Relaxed structures from a DFT study of Ruddlesden-Popper Sr3Ti2O7 with 2 Pb for Sr in 2 formula units; lowest arrangement found, stress-free

They can include metastable forms, forms that only their symmetry keeps from distorting, and reference structures, such as a clean host or a free molecule. Many lattices were held, and may come from another functional. Learned potentials proposed many of the starting structures, and made any amorphous part.

A crystal, started in the Ruddlesden–Popper n = 2 structure (PbSr2Ti2O7), loosely relaxed in PBEsol with the lattice free:
{"group": "P-1", "cell": {"a": 5.512, "b": 5.518, "c": 10.518, "alpha": 103.8, "beta": 90.93, "gamma": 90.43}, "sites": [["O", "1a", 0, 0, 0], ["O", "1e", 0.5, 0.5, 0], ["O", "2i", 0.0364, 0.1899, 0.3867], ["O", "2i", 0.2297, 0.6575, 0.8128], ["O", "2i", 0.2438, 0.162, 0.8075], ["O", "2i", 0.2482, 0.8221, 0.1897], ["O", "2i", 0.2685, 0.3209, 0.1845], ["O", "2i", 0.4913, 0.3598, 0.6186], ["Pb", "2i", 0.481, 0.2012, 0.3763], ["Sr", "1c", 0, 0.5, 0], ["Sr", "1d", 0.5, 0, 0], ["Sr", "2i", 0.0015, 0.6803, 0.3685], ["Ti", "2i", 0.0027, 0.9023, 0.8075], ["Ti", "2i", 0.4989, 0.5971, 0.1914]]}

A crystal, started in the Ruddlesden–Popper n = 2 structure (PbSr2Ti2O7), loosely relaxed in PBEsol with the lattice free:
{"group": "C2", "cell": {"a": 20.419, "b": 5.497, "c": 5.527, "beta": 91.47}, "sites": [["O", "4c", 0.0566, 0.2357, 0.2541], ["O", "4c", 0.0593, 0.7603, 0.6927], ["O", "4c", 0.1516, 0.5018, 0.9888], ["O", "4c", 0.1529, 0.0102, 0.9813], ["O", "4c", 0.1584, 0.4956, 0.4937], ["O", "4c", 0.1597, 0.9986, 0.484], ["O", "4c", 0.2499, 0.752, 0.7676], ["Pb", "4c", 0.0614, 0.7724, 0.2648], ["Sr", "4c", 0.0662, 0.2581, 0.7416], ["Sr", "4c", 0.2492, 0.7563, 0.2505], ["Ti", "4c", 0.1523, 0.2589, 0.2494], ["Ti", "4c", 0.1556, 0.7585, 0.7526]]}

A crystal, started in the Ruddlesden–Popper n = 2 structure (PbSr2Ti2O7), loosely relaxed in PBEsol with the lattice free:
{"group": "P2", "cell": {"a": 5.515, "b": 5.51, "c": 10.52, "beta": 103.74}, "sites": [["O", "1a", 0, 0.5221, 0], ["O", "1c", 0.5, 0.9879, 0], ["O", "2e", 0.1563, 0.7602, 0.8029], ["O", "2e", 0.1825, 0.2673, 0.8157], ["O", "2e", 0.1874, 0.4763, 0.3861], ["O", "2e", 0.3161, 0.2422, 0.1796], ["O", "2e", 0.349, 0.7399, 0.193], ["O", "2e", 0.359, 0.0267, 0.619], ["Pb", "2e", 0.2021, 0.0313, 0.3757], ["Sr", "1a", 0, 0.0088, 0], ["Sr", "1c", 0.5, 0.5093, 0], ["Sr", "2e", 0.3173, 0.5084, 0.6314], ["Ti", "2e", 0.0988, 0.5121, 0.1925], ["Ti", "2e", 0.4017, 0.0101, 0.8088]]}

A crystal, started in the Ruddlesden–Popper n = 2 structure (PbSr2Ti2O7), loosely relaxed in PBEsol with the lattice free:
{"group": "Cm", "cell": {"a": 5.519, "b": 20.399, "c": 5.516, "beta": 90.58}, "sites": [["O", "2a", 0.0234, 0.5, 0.5089], ["O", "2a", 0.4933, 0.5, 0.9771], ["O", "4b", 0.0349, 0.191, 0.0133], ["O", "4b", 0.2558, 0.0943, 0.7408], ["O", "4b", 0.2564, 0.0885, 0.2446], ["O", "4b", 0.2586, 0.4058, 0.2444], ["O", "4b", 0.262, 0.3998, 0.738], ["O", "4b", 0.4891, 0.193, 0.4662], ["Pb", "4b", 0.4793, 0.1874, 0.0219], ["Sr", "2a", 0.4958, 0, 0.0024], ["Sr", "2a", 0.4979, 0.5, 0.5006], ["Sr", "4b", 0.0018, 0.1841, 0.4972], ["Ti", "4b", 0.4928, 0.4043, 0.0016], ["Ti", "4b", 0.4962, 0.0962, 0.505]]}

A crystal, started in the Ruddlesden–Popper n = 2 structure (PbSr2Ti2O7), loosely relaxed in PBEsol with the lattice free:
{"group": "P2_1", "cell": {"a": 5.514, "b": 5.517, "c": 10.532, "beta": 104.5}, "sites": [["O", "2a", 0.0507, 0.5249, 0.1182], ["O", "2a", 0.0854, 0.2547, 0.6814], ["O", "2a", 0.0904, 0.7565, 0.6842], ["O", "2a", 0.266, 0.5053, 0.4999], ["O", "2a", 0.4067, 0.4944, 0.8871], ["O", "2a", 0.4102, 0.2548, 0.3038], ["O", "2a", 0.4141, 0.7493, 0.307], ["Pb", "2a", 0.046, 0.9733, 0.1246], ["Sr", "2a", 0.2493, 0.9919, 0.4985], ["Sr", "2a", 0.4285, 0.9937, 0.8679], ["Ti", "2a", 0.1564, 0.4878, 0.3097], ["Ti", "2a", 0.348, 0.4898, 0.694]]}

A crystal, started in the Ruddlesden–Popper n = 2 structure (PbSr2Ti2O7), relaxed in PBEsol with the lattice free:
{"group": "P-1", "cell": {"a": 5.506, "b": 5.522, "c": 10.536, "alpha": 91.41, "beta": 104.03, "gamma": 90.52}, "sites": [["O", "2i", 0.0643, 0.1915, 0.6196], ["O", "2i", 0.0677, 0.0256, 0.1781], ["O", "2i", 0.1019, 0.5273, 0.1911], ["O", "2i", 0.2604, 0.2674, 0], ["O", "2i", 0.4021, 0.4956, 0.8002], ["O", "2i", 0.4046, 0.2472, 0.3866], ["O", "2i", 0.4322, 0.002, 0.8149], ["Pb", "2i", 0.0429, 0.7629, 0.6222], ["Sr", "2i", 0.2496, 0.7495, 0.9985], ["Sr", "2i", 0.433, 0.757, 0.3683], ["Ti", "2i", 0.1537, 0.2514, 0.8104], ["Ti", "2i", 0.3499, 0.2501, 0.1938]]}

A crystal, started in the Ruddlesden–Popper n = 2 structure (PbSr2Ti2O7), relaxed in r2SCAN+rVV10 with the lattice free:
{"group": "P-1", "cell": {"a": 5.514, "b": 5.528, "c": 10.549, "alpha": 91.6, "beta": 103.79, "gamma": 90.55}, "sites": [["O", "2i", 0.0677, 0.1871, 0.62], ["O", "2i", 0.068, 0.0254, 0.1787], ["O", "2i", 0.098, 0.5272, 0.1913], ["O", "2i", 0.2591, 0.2662, 0.0001], ["O", "2i", 0.4002, 0.2491, 0.3863], ["O", "2i", 0.4058, 0.4925, 0.801], ["O", "2i", 0.4323, 0.9986, 0.8149], ["Pb", "2i", 0.0428, 0.761, 0.621], ["Sr", "2i", 0.2492, 0.7495, 0.9985], ["Sr", "2i", 0.4308, 0.7578, 0.3689], ["Ti", "2i", 0.1552, 0.2499, 0.8103], ["Ti", "2i", 0.3484, 0.2511, 0.1931]]}

A crystal, started in the Ruddlesden–Popper n = 2 structure (PbSr2Ti2O7), relaxed in LDA with the lattice free:
{"group": "P-1", "cell": {"a": 5.449, "b": 5.468, "c": 10.434, "alpha": 91.49, "beta": 104.07, "gamma": 90.36}, "sites": [["O", "2i", 0.0622, 0.1897, 0.619], ["O", "2i", 0.0694, 0.0239, 0.1775], ["O", "2i", 0.1028, 0.5256, 0.1914], ["O", "2i", 0.261, 0.2686, 0.0002], ["O", "2i", 0.4014, 0.4954, 0.7997], ["O", "2i", 0.4056, 0.2461, 0.3874], ["O", "2i", 0.4301, 0.0023, 0.8151], ["Pb", "2i", 0.0442, 0.7603, 0.6211], ["Sr", "2i", 0.2495, 0.7495, 0.9984], ["Sr", "2i", 0.4318, 0.759, 0.3681], ["Ti", "2i", 0.1551, 0.2494, 0.8105], ["Ti", "2i", 0.3487, 0.2521, 0.1941]]}
